Relaxed surfaces of ZrLu2O5 (P-1)

Miller indices refer to the conventional cell with roughly a = 6.3 Å, b = 7.3 Å, c = 9.7 Å, alpha = 67.8°, beta = 90.0°, gamma = 90.0°. A slab's termination, or an adsorbate's site, needn't be the most stable one. Unless it was free, the lattice is the bulk crystal's, which may come from another functional.

A (120) slab (32 Lu, 80 O and 16 Zr atoms), relaxed in r2SCAN:
128
Lattice="9.5735 0 0 -2.8045 14.5236 0 0 0 26.4451" pbc="T T F"
O 4.724 2.794 7.729
O 1.48 3.729 7.701
O 2.235 0.398 7.832
O 6.767 8.978 7.775
O 6.028 12.373 8.013
O 4.013 6.508 8.104
O 0.956 7.68 8.072
O 8.34 1.267 8.227
O 3.538 9.631 8.304
O 2.984 13.766 8.343
Zr 2.84 2.375 8.378
O 1.55 11.488 8.448
Lu 1.984 5.683 8.59
Zr 5.04 8.177 8.599
Lu -2.526 14.312 8.581
Lu 6.185 1.336 8.659
Zr 1.488 9.525 8.697
Zr 7.282 10.813 8.702
Lu 3.971 11.915 8.69
Lu 0.84 13.51 8.84
Lu -0.476 3.247 8.905
Lu -1.129 7.371 8.925
Lu 5.287 4.693 8.968
O -0.134 5.414 9.22
O 6.418 6.665 9.252
O 6.88 3.285 9.404
O -1.192 12.501 9.45
O -0.695 9.501 9.486
O 4.012 1.1 9.691
O 3.347 4.085 9.689
O 1.149 2.058 9.777
O 5.871 10.403 9.881
O 4.62 8.147 10.61
O 1.783 9.45 10.641
O 6.726 14.415 10.731
O 2.108 6.202 10.788
O 3.968 12.267 10.868
O 1.086 13.277 11.048
O 6.377 0.812 11.064
O -1.183 7.06 11.103
O 8.88 3.494 11.158
O 5.643 4.865 11.22
Lu 0.198 5.444 11.511
Lu 6.791 3 11.635
Lu 6.19 6.914 11.563
Zr 4.218 0.728 11.651
Zr 0.681 1.934 11.711
Zr 2.846 7.945 11.663
Lu 2.057 11.411 11.679
Lu -1.162 12.935 11.704
Zr 5.04 13.946 11.725
Lu 3.573 4.526 11.872
Lu -0.612 9.049 11.866
Lu 5.439 10.404 11.972
O -0.041 11.081 12.18
O 4.61 2.618 12.261
O 6.38 12.327 12.3
O 2.156 0.573 12.375
O 6.829 8.851 12.4
O 1.609 3.623 12.546
O 3.958 6.661 12.746
O 3.481 9.742 12.658
O 8.617 1.304 12.759
O 1.111 7.918 12.783
O 4.505 0.365 13.699
O -0.155 5.722 13.686
O 4.547 13.631 13.662
O 2.177 11.808 13.787
O 6.853 3.402 13.9
O -1.171 12.698 14.045
O 6.307 6.452 14.07
O -0.722 9.223 14.145
O 3.852 4.408 14.184
O 5.699 10.468 14.265
Lu 0.219 11.145 14.473
Lu 4.89 2.5 14.573
Lu 6.27 12.5 14.579
Zr 7.782 5.092 14.734
Zr 0.618 7.603 14.72
Lu 6.82 8.614 14.741
Lu 1.671 4.025 14.81
Zr 4.244 6.297 14.794
Lu 3.601 10.139 14.767
Zr 2.812 13.604 14.782
Lu 2.273 0.112 14.882
Lu 8.265 1.582 14.934
O 2.819 2.161 15.225
O -0.418 3.531 15.287
O -2.732 14.489 15.342
O 2.085 6.214 15.381
O 4.572 8.272 15.397
O 1.69 9.282 15.577
O 6.354 0.824 15.657
O -1.068 7.134 15.714
O 3.875 12.099 15.804
O 1.038 13.402 15.835
O -0.213 11.146 16.564
O 7.314 4.967 16.668
O 5.115 2.94 16.756
O 4.451 5.926 16.755
O 1.583 3.741 17.041
O 6.85 9.048 16.995
O 6.353 12.048 16.959
O 2.044 0.36 17.193
O 8.596 1.612 17.225
Lu 3.176 2.332 17.478
Lu -0.635 3.778 17.54
Lu 6.787 14.178 17.52
Lu 4.817 8.039 17.605
Zr -1.624 10.736 17.743
Zr 4.17 12.024 17.749
Lu 2.277 5.689 17.786
Lu 1.687 9.634 17.755
Zr 0.618 13.372 17.846
Lu 6.478 1.343 17.855
Lu -1.389 7.237 17.864
O 4.108 10.061 17.997
Zr 5.622 4.651 18.067
O 2.674 7.783 18.102
O 2.12 11.918 18.141
O 0.123 5.759 18.218
O 4.449 0.517 18.341
O -0.37 9.176 18.432
O 4.702 13.869 18.373
O 6.228 6.627 18.613
O 6.982 3.296 18.744
O 3.739 4.231 18.716
O -1.11 12.571 18.67

A (001) slab (32 Lu, 80 O and 16 Zr atoms), relaxed in r2SCAN with the first 68 atoms held:
128
Lattice="7.421 0 0 0.0621 12.7594 0 0 0 32.9555" pbc="T T F"
O 1.587 3.417 12.189
O 1.618 9.796 12.189
O 5.738 3.395 12.317
O 7.151 6.131 12.256
O 5.769 9.775 12.317
O 7.182 12.511 12.256
O 3.959 6.01 12.45
O 3.99 12.389 12.45
O 0.191 1.922 13.95
O 3.407 1.989 13.859
O 0.223 8.302 13.95
O 3.438 8.369 13.859
O 1.807 5.665 13.958
O 1.838 12.044 13.958
Lu 1.731 3.427 14.389
Lu 1.762 9.806 14.389
Lu 5.564 2.901 14.539
Zr 3.663 6.354 14.464
Zr 7.374 6.354 14.464
Lu 5.595 9.281 14.539
Zr 3.694 12.734 14.464
Zr 7.405 12.734 14.464
O 5.488 0.663 14.97
O 7.104 4.406 14.978
O 5.519 7.043 14.97
O 7.135 10.786 14.978
O 3.889 4.339 15.069
O 3.92 10.719 15.069
O 3.336 0.318 16.478
O 3.367 6.698 16.478
O 1.558 2.933 16.611
O 1.589 9.313 16.611
O 0.144 0.197 16.672
O 5.708 2.911 16.739
O 0.175 6.576 16.672
O 5.739 9.291 16.739
Lu 3.718 4.079 17.229
Lu 3.749 10.459 17.229
Lu 7.282 4.364 17.265
Lu 7.313 10.744 17.265
Lu 5.25 0.957 17.473
Lu 5.281 7.337 17.473
Zr 1.831 1.1 17.576
Zr 1.862 7.479 17.576
O 5.299 5.231 18.118
O 5.33 11.611 18.118
O 3.546 2.207 18.346
O 2.128 5.222 18.264
O 3.577 8.586 18.346
O 2.159 11.602 18.264
O 7.381 4.096 19.44
O 7.412 10.475 19.44
O 1.378 1.08 19.521
O 1.409 7.46 19.521
O 5.628 1.071 19.667
O 5.659 7.451 19.667
Zr 1.675 5.203 20.21
Zr 1.706 11.582 20.21
Lu 5.677 5.345 20.313
Lu 5.708 11.725 20.313
Lu 3.645 1.938 20.52
Lu 3.677 8.318 20.52
Lu 7.209 2.223 20.557
Lu 7.24 8.603 20.557
O 5.219 3.391 21.047
O 5.25 9.77 21.047
O 3.362 6.105 21.114
O 3.393 12.485 21.114
O 7.274 6.469 7.654
O 1.986 3.055 7.847
O 1.992 9.368 7.838
O 5.125 2.864 7.973
O 5.354 9.296 7.952
O 3.775 0.107 8.131
O 3.787 6.53 8.128
Lu 0.091 4.169 8.311
Lu 0.058 10.232 8.428
Lu 3.609 10.653 8.427
Lu 3.604 4.361 8.523
Lu 1.691 7.309 8.626
Zr 5.656 7.336 8.594
Lu 1.869 1.078 8.762
Zr 5.464 1.113 8.801
O 1.509 11.691 9.24
O 7.341 1.971 9.306
O 5.891 5.106 9.424
O 1.531 5.191 9.418
O 6.107 11.746 9.375
O 7.392 8.513 9.519
O 3.777 10.52 10.54
O 3.712 4.154 10.63
O 5.255 7.425 10.635
O 5.136 1.151 10.72
O 2.045 7.482 10.832
O 2.039 1.131 10.86
Zr 5.467 5.266 11.338
Zr 5.498 11.612 11.33
Lu 2.039 11.739 11.443
Lu 2.005 5.396 11.508
Lu 7.423 1.969 11.636
Lu 0.045 8.314 11.662
Lu 3.657 8.584 11.675
Lu 3.591 2.321 11.754
O 1.958 3.428 21.162
O 1.977 9.712 21.216
O 0.156 5.987 21.337
O 0.239 12.426 21.343
O 5.492 11.906 22.52
O 3.706 1.959 22.692
O 7.147 2.099 22.659
O 7.096 8.36 22.734
O 3.931 8.21 22.863
O 5.448 5.688 23.061
Zr 3.485 6.214 23.174
Lu 5.43 9.847 23.155
Lu 1.751 2.871 23.33
Lu 5.331 3.243 23.259
Zr 7.392 6.265 23.305
Zr 3.757 -0.001 23.397
Zr 7.157 0.007 23.417
Lu 1.793 9.425 23.371
O 1.713 0.672 23.887
O 3.345 4.334 23.879
O 0.299 4.439 23.923
O 1.763 7.113 23.92
O 0.128 10.801 23.899
O 3.446 10.773 23.889
O 5.428 0.816 24.373

A (201) slab (32 Lu, 80 O and 16 Zr atoms), relaxed in r2SCAN:
128
Lattice="7.421 0 0 -0.1259 18.8117 0 0 0 26.2581" pbc="T T F"
O 7.293 8.318 7.489
O 1.771 5.217 7.574
O 3.72 8.285 7.798
O 5.353 11.446 7.835
O 1.692 17.201 7.921
O 7.172 2.088 8.047
O 2.098 11.607 8.016
O 5.419 16.723 7.989
O 5.512 5.228 8.072
Lu 1.739 7.337 8.179
O 0.065 14.567 8.154
O 3.367 14.537 8.301
Lu 7.263 10.251 8.414
Lu 5.63 7.365 8.499
Lu 0.055 4.314 8.553
Lu 3.743 10.212 8.621
Lu 5.618 13.348 8.555
Zr -0.098 16.6 8.628
Zr 3.504 16.555 8.555
Lu 3.545 4.531 8.678
Zr 1.639 13.32 8.782
Lu 1.577 1.064 8.859
Zr 5.655 1.082 8.963
O 3.756 0.087 9.091
O 7.138 18.578 9.252
O 4.872 2.792 9.45
O 1.944 3.124 9.355
O 0.203 6.385 9.514
O -0.073 12.266 9.511
O 1.497 9.255 9.596
O 5.738 9.336 9.578
O 3.127 6.362 9.656
O 3.49 16.465 10.526
O 5.184 13.597 10.581
O -0.047 16.366 10.627
O 3.575 10.578 10.794
O 1.942 13.63 10.765
O 1.567 0.965 10.963
O 5.826 0.994 11.032
O 7.052 4.025 11.064
O 5.436 6.922 11.108
O 3.868 4.238 11.312
Lu 1.918 3.134 11.541
Zr 7.3 6.246 11.459
Lu 3.459 18.661 11.45
Zr 5.355 2.937 11.603
Zr 3.57 6.28 11.579
Zr 1.825 9.515 11.552
Lu 7.203 12.628 11.644
Lu 5.337 15.518 11.572
Lu 5.254 9.328 11.655
Lu -0.096 18.41 11.672
Lu 3.607 12.477 11.876
Lu 1.797 15.479 11.959
O 1.704 5.474 12.106
O 3.326 8.256 12.083
O 0.11 8.366 12.112
O 1.45 11.345 12.248
O 3.657 1.798 12.441
O 5.571 11.463 12.362
O 7.084 14.608 12.532
O 1.872 17.583 12.525
O 5.175 17.519 12.572
O 3.788 14.644 12.695
O 7.046 6.062 13.563
O 1.54 3.123 13.733
O 5.659 3.187 13.686
O 3.749 6.099 13.726
O 7.302 0.097 13.817
O 5.263 9.243 13.896
O 1.963 9.361 14.01
O 3.303 12.34 14.146
O 0.087 12.451 14.175
O 1.709 15.232 14.152
Lu 1.616 5.228 14.299
Lu 7.227 8.229 14.382
Lu 3.509 2.296 14.586
Lu 3.631 8.078 14.614
Lu 5.579 11.378 14.603
Lu 5.497 5.189 14.686
Zr 1.588 11.191 14.706
Zr 7.264 14.426 14.679
Lu 1.495 17.573 14.717
Zr 5.479 17.769 14.655
Lu 7.374 2.045 14.808
Zr 3.534 14.46 14.8
O 6.966 16.468 14.946
O 5.398 13.784 15.15
O 5.134 0.901 15.226
O 3.782 16.681 15.195
O 1.971 0.929 15.295
O 1.471 7.077 15.493
O 7.259 10.129 15.464
O 3.46 4.34 15.631
O 7.344 4.241 15.732
O 5.65 7.109 15.677
O 0.286 14.344 16.602
O 3.486 8.44 16.747
O 5.095 11.371 16.68
O 1.916 11.451 16.662
O 3.21 14.322 16.744
O 5.961 17.914 16.809
O 1.469 17.583 16.904
O 3.696 2.128 17.006
O 7.204 1.808 17.167
Zr 5.305 0.813 17.295
Lu 1.962 0.831 17.399
Zr 1.774 7.386 17.476
Zr 3.511 4.106 17.63
Lu 7.091 10.494 17.637
Lu 7.289 16.175 17.58
Zr 7.33 4.151 17.703
Lu 5.216 7.359 17.703
Lu 3.358 16.393 17.705
Lu 3.571 10.455 17.844
Lu 5.204 13.341 17.759
O 0.045 6.169 17.957
O 3.348 6.14 18.104
Lu 1.673 13.37 18.079
O 1.315 9.1 18.242
O 5.322 15.479 18.186
O 3.662 18.618 18.211
O 1.721 3.506 18.337
O 5.415 3.984 18.269
O 5.481 9.261 18.423
O 7.114 12.421 18.46
O 1.642 15.489 18.684
O 3.541 12.388 18.769
